Relaxed surfaces of TeBr15Cu4Ag12 (I-43m)

Miller indices refer to the conventional cell with roughly a = 12.1 Å. A slab's termination, or an adsorbate's site, needn't be the most stable one. Unless it was free, the lattice is the bulk crystal's, which may come from another functional.

A (110) slab (24 Ag, 30 Br, 8 Cu and 2 Te atoms, net moment 1.6 μB), relaxed in r2SCAN with the first 32 atoms held:
64
Lattice="10.5762 0 0 -3.5254 9.9713 0 0 0 29.7184" pbc="T T F"
Br 3.549 1.127 11.4
Br -0.12 3.722 11.4
Ag 6.25 1.199 11.524
Ag -0.953 6.292 11.524
Cu 6.225 8.804 11.469
Ag 2.573 3.639 11.595
Br 6.931 6.42 11.694
Br 3.742 8.674 11.694
Br 6.931 9.801 13.647
Ag 2.573 0.041 13.672
Ag -0.819 2.439 13.672
Br 7.051 2.493 13.765
Br 0 7.479 13.765
Br 3.405 4.816 13.883
Ag 6.098 5.026 13.858
Ag 2.706 7.425 13.858
Br 3.405 1.434 15.835
Br 0.217 3.688 15.835
Ag 6.098 8.624 15.935
Ag 6.098 1.307 16.005
Ag -0.801 6.185 16.005
Cu 2.7 3.818 16.061
Br 7.075 6.113 16.13
Br 3.405 8.708 16.13
Br 0 0 18.082
Ag 2.706 0.107 18.082
Ag -0.801 2.587 18.082
Br 7.075 2.731 18.082
Te 3.525 4.986 18.082
Cu 6.002 4.986 18.082
Cu 2.7 7.32 18.082
Br 0.217 7.58 18.082
Br 6.911 6.439 7.098
Br 3.767 8.662 7.098
Br 3.738 1.161 7.426
Br -0.151 3.911 7.426
Cu 5.962 8.432 7.993
Ag 6.068 0.549 8.528
Ag -1.505 5.904 8.528
Ag 1.942 2.746 8.699
Cu 2.513 0.151 9.23
Cu -0.696 2.42 9.23
Ag 6.254 5.167 9.342
Ag 2.787 7.618 9.342
Br 3.528 4.989 9.446
Te 0.031 0.044 9.491
Br 7.377 2.652 9.52
Br 0.041 7.839 9.52
Br 7.181 6.333 19.899
Br 3.577 8.881 19.899
Br 3.489 1.463 20.242
Br 0.216 3.777 20.242
Cu 2.743 3.879 20.25
Ag 6.267 8.863 20.446
Ag 6.253 1.383 20.465
Ag -0.781 6.357 20.465
Ag 5.398 4.364 20.677
Ag 2.316 6.544 20.677
Ag 9.199 1.815 21.351
Ag -1.356 9.278 21.351
Br 7.086 2.988 22.353
Br 3.362 4.755 22.423
Br 0.456 7.677 22.353
Br 0.001 0.001 22.671

A (211) slab (36 Ag, 45 Br, 12 Cu and 3 Te atoms, net moment 2.4 μB), relaxed in r2SCAN with the first 40 atoms held:
96
Lattice="10.5762 0 0 0 17.2709 0 0 0 29.4404" pbc="T T F"
Br 0.217 2.247 12.235
Ag 2.573 6.488 12.186
Ag 2.573 10.783 12.186
Br 0.217 15.024 12.235
Br 10.456 6.683 12.269
Br 10.456 10.588 12.269
Cu 2.7 2.022 12.365
Cu 2.7 15.249 12.365
Br 3.405 4.2 13.363
Br 3.405 13.071 13.363
Te 3.525 0 13.533
Cu 6.002 0 13.533
Br 3.525 8.635 13.533
Ag 6.098 4.225 13.573
Ag 6.231 8.635 13.64
Ag 6.098 13.046 13.573
Br 7.075 1.952 14.66
Ag 9.775 2.077 14.732
Ag 9.775 15.194 14.732
Br 7.075 15.318 14.66
Ag 9.624 6.558 14.839
Ag 9.624 10.713 14.839
Br 6.931 6.388 14.967
Br 6.931 10.882 14.967
Cu 2.7 0 15.867
Ag 2.706 4.225 15.972
Br 0 4.318 16.026
Br 0 12.953 16.026
Ag 2.706 13.046 15.972
Br 0.217 0 16.127
Ag 2.724 8.635 16.12
Br 0.024 8.635 16.264
Ag 6.098 2.148 17.171
Br 3.742 6.388 17.221
Br 3.742 10.882 17.221
Ag 6.098 15.123 17.171
Br 3.405 1.952 17.255
Br 3.405 15.318 17.255
Cu 6.225 6.614 17.351
Cu 6.225 10.657 17.351
Br 7.396 6.047 7.199
Br 7.151 10.001 7.229
Cu 8.404 8.184 7.945
Br 0.047 4.004 8.325
Cu 9.562 6.108 8.343
Te 0.354 8.238 8.335
Br 10.262 12.173 8.325
Br 0.415 17.11 8.537
Ag 0.149 14.62 8.715
Ag 6.751 11.044 9.535
Cu 2.474 8.505 9.559
Ag 2.099 4.745 9.817
Ag 6.975 6.494 9.791
Br 3.959 6.634 9.825
Br 3.773 10.512 9.76
Ag 1.911 12.458 9.766
Br 3.462 2.383 9.88
Br 3.361 14.713 9.889
Cu 9.435 7.95 10.317
Ag 2.281 17.255 10.609
Ag 9.852 4.488 10.845
Ag 9.873 0.044 10.952
Ag 9.827 12.842 10.956
Br 7.085 13.147 11.032
Br 7.14 4.13 11.073
Br 7.314 8.737 11.191
Br 7.214 17.246 11.199
Ag 5.385 1.961 11.759
Ag 5.332 15.315 11.751
Br 6.955 4.448 18.287
Br 7.027 12.823 18.31
Te 7.146 8.634 18.43
Cu 9.679 8.579 18.543
Br 7.133 17.263 18.484
Ag 9.66 4.613 18.65
Ag 9.771 12.914 18.639
Ag 10.442 0.043 18.868
Br 0.341 10.65 19.556
Br 0.152 6.772 19.738
Ag 2.312 1.683 19.788
Ag 2.376 15.743 19.785
Ag 5.028 0.052 19.873
Ag 2.829 6.383 19.887
Br 10.316 2.381 19.965
Ag 3.084 11.077 19.971
Br 10.376 15.024 20.085
Ag 5.571 5.355 20.646
Ag 8.649 9.851 20.616
Ag 5.759 12.084 20.606
Br 3.894 8.69 20.778
Br 3.406 4.022 20.892
Cu 6.288 8.546 20.888
Br 3.551 13.45 20.914
Br 3.325 0.097 21.705
Br 7.402 6.686 21.828
Br 6.927 10.595 22.385

A (111) slab (36 Ag, 45 Br, 12 Cu and 3 Te atoms, net moment 1.9 μB), relaxed in r2SCAN with the first 32 atoms held:
96
Lattice="17.2709 0 0 8.6354 14.957 0 0 0 22.7167" pbc="T T F"
Cu 8.635 4.986 10.725
Ag 6.558 1.307 10.822
Ag 10.713 1.307 10.822
Ag 4.411 5.026 10.822
Ag 12.86 5.026 10.822
Ag 6.488 8.624 10.822
Ag 10.783 8.624 10.822
Cu 15.249 8.804 10.949
Cu 19.293 8.804 10.949
Cu 17.271 12.306 10.949
Ag 2.077 1.199 10.974
Ag 15.194 1.199 10.974
Ag 17.271 5.093 10.955
Ag 13.046 12.411 10.955
Ag 21.496 12.411 10.955
Ag 8.635 12.558 10.974
Br 15.024 6.42 11.654
Br 19.518 6.42 11.654
Br 13.071 9.801 11.654
Br 21.47 9.801 11.654
Br 15.318 13.693 11.654
Br 19.223 13.693 11.654
Br 4.318 2.493 11.775
Br 12.953 2.493 11.775
Br 8.635 2.731 11.798
Br 6.683 6.113 11.798
Br 10.588 6.113 11.798
Br 8.635 9.971 11.775
Te 17.271 9.971 11.775
Br 17.271 2.595 11.991
Br 10.882 13.66 11.991
Br 23.659 13.66 11.991
Br 6.298 1.386 8.08
Br 10.972 1.386 8.08
Br 4.349 4.762 8.08
Br 12.922 4.762 8.08
Br 6.686 8.81 8.08
Br 10.585 8.81 8.08
Br 2.036 1.175 8.249
Br 15.235 1.175 8.249
Te 8.635 4.986 8.19
Br 17.271 5.107 8.228
Br 13.059 12.403 8.228
Br 21.483 12.403 8.228
Br 8.635 12.606 8.249
Br 14.895 8.599 8.307
Br 19.647 8.599 8.307
Br 17.271 12.715 8.307
Cu 6.526 3.768 8.451
Cu 10.744 3.768 8.451
Cu 8.635 7.421 8.451
Cu 0 0 8.568
Ag 8.635 0.346 8.994
Ag 4.618 7.305 8.994
Ag 12.653 7.305 8.994
Ag 15.174 3.76 9.332
Ag 19.368 3.76 9.332
Ag 10.843 11.261 9.332
Ag 23.699 11.261 9.332
Ag 12.94 14.893 9.332
Ag 21.602 14.893 9.332
Ag 17.271 7.762 9.474
Ag 15.358 11.076 9.474
Ag 19.184 11.076 9.474
Cu 17.271 9.971 14.361
Ag 8.635 2.719 14.639
Ag 6.672 6.119 14.639
Ag 10.599 6.119 14.639
Ag 15.129 6.286 14.601
Ag 19.413 6.286 14.601
Ag 13.008 9.959 14.601
Ag 21.533 9.959 14.601
Ag 15.15 13.669 14.601
Ag 19.391 13.669 14.601
Cu 17.271 2.43 14.671
Ag 4.249 2.453 14.688
Ag 13.022 2.453 14.688
Ag 8.635 10.051 14.688
Cu 10.74 13.742 14.671
Cu 23.802 13.742 14.671
Te 0 0 15.042
Br 15.308 3.701 15.147
Br 19.234 3.701 15.147
Br 10.859 11.406 15.147
Br 23.683 11.406 15.147
Br 12.822 14.807 15.147
Br 21.72 14.807 15.147
Br 8.635 0.099 15.205
Br 4.403 7.429 15.205
Br 12.867 7.429 15.205
Br 17.271 7.7 15.164
Br 15.304 11.107 15.164
Br 19.238 11.107 15.164
Br 6.373 3.679 15.554
Br 10.898 3.679 15.554
Br 8.635 7.598 15.554

A (310) slab (36 Ag, 45 Br, 12 Cu and 3 Te atoms, net moment 2.9 μB), relaxed in r2SCAN with the first 32 atoms held:
96
Lattice="12.2124 0 0 -6.1062 19.3094 0 0 0 25.3139" pbc="T T F"
Br 2.969 6.587 11.088
Br -2.969 16.558 11.062
Ag 1.65 1.921 11.238
Br 9.243 6.982 11.22
Ag 1.519 11.471 11.187
Cu 7.536 1.808 11.294
Ag 7.625 11.554 11.353
Br 2.969 16.426 11.457
Ag -1.519 4.874 12.084
Br -0.208 9.602 12.093
Br 0 0 12.199
Te 6.106 0 12.199
Ag 4.588 4.708 12.167
Ag -1.519 14.602 12.23
Br 5.898 9.708 12.304
Ag 4.588 14.436 12.313
Br 9.076 2.883 12.94
Ag 1.519 7.755 13.044
Cu 1.43 17.501 13.103
Ag 7.625 7.838 13.211
Br 3.137 12.327 13.177
Ag -4.456 17.389 13.159
Br 3.137 2.751 13.335
Br -3.137 12.722 13.309
Cu 4.676 0.904 14.007
Ag 10.562 0.96 14.119
Br 0 5.793 14.129
Br 6.106 5.793 14.129
Ag -1.65 10.625 14.14
Br 0.208 15.553 14.077
Br 6.314 15.342 14.182
Cu 4.676 10.681 14.252
Br 2.97 14.716 6.865
Br -3.287 14.589 6.975
Br 2.996 5.698 7.312
Br 9.583 4.886 7.511
Te 0.125 8.43 7.707
Br 5.582 17.559 8.323
Br 6.062 8.068 8.434
Br -0.233 17.247 8.376
Ag 4.678 14.347 8.631
Ag 4.946 5.083 8.76
Ag -0.628 6.038 8.772
Ag 7.763 6.096 8.787
Ag -1.65 14.08 8.773
Ag -4.6 15.886 8.769
Cu 1.884 7.085 8.898
Cu 1.802 9.724 8.95
Ag 2 15.72 9.032
Ag -4.679 18.918 9.122
Br 3.483 11.253 9.286
Br 3.494 1.007 9.435
Br 9.17 1.556 9.391
Br -2.568 11.112 9.494
Ag 1.183 19.097 9.478
Ag 8.14 9.003 9.709
Cu -0.635 9.638 9.725
Ag 4.12 8.816 10.216
Br 0.228 3.971 10.298
Cu -1.366 18.336 10.256
Br 6.494 3.981 10.448
Br 0.286 13.76 10.387
Br 6.414 13.818 10.406
Ag 4.063 18.638 10.363
Br 3.278 8.72 14.832
Br 3.119 18.022 14.817
Br -2.682 18.322 14.99
Ag 7.874 3.786 15.143
Ag 1.873 13.586 15.198
Cu 7.724 13.572 15.238
Ag 1.771 4.014 15.338
Br 8.991 8.792 15.344
Br 6.084 1.783 15.826
Br 0.316 11.366 15.88
Te 6.098 11.808 15.942
Br -0.239 2.253 16.055
Ag 4.642 3.832 16.262
Ag 5.13 6.995 16.309
Ag -1.341 13.208 16.257
Ag 4.707 15.861 16.315
Ag -4.839 18.108 16.277
Ag -1.196 6.592 16.377
Ag -0.957 16.339 16.375
Cu 10.37 3.799 16.458
Ag 1.365 8.418 16.503
Cu 6.999 9.514 16.465
Cu 4.257 13.164 16.748
Ag 1.467 17.953 16.717
Br -3.192 14.777 16.908
Br 8.771 5.17 17.235
Br 2.966 5.449 17.232
Br 2.656 14.547 17.574
Br 5.53 17.799 17.893
Br 5.978 8.478 18.241
Br -0.266 7.998 18.336
Br -0.183 17.572 18.522
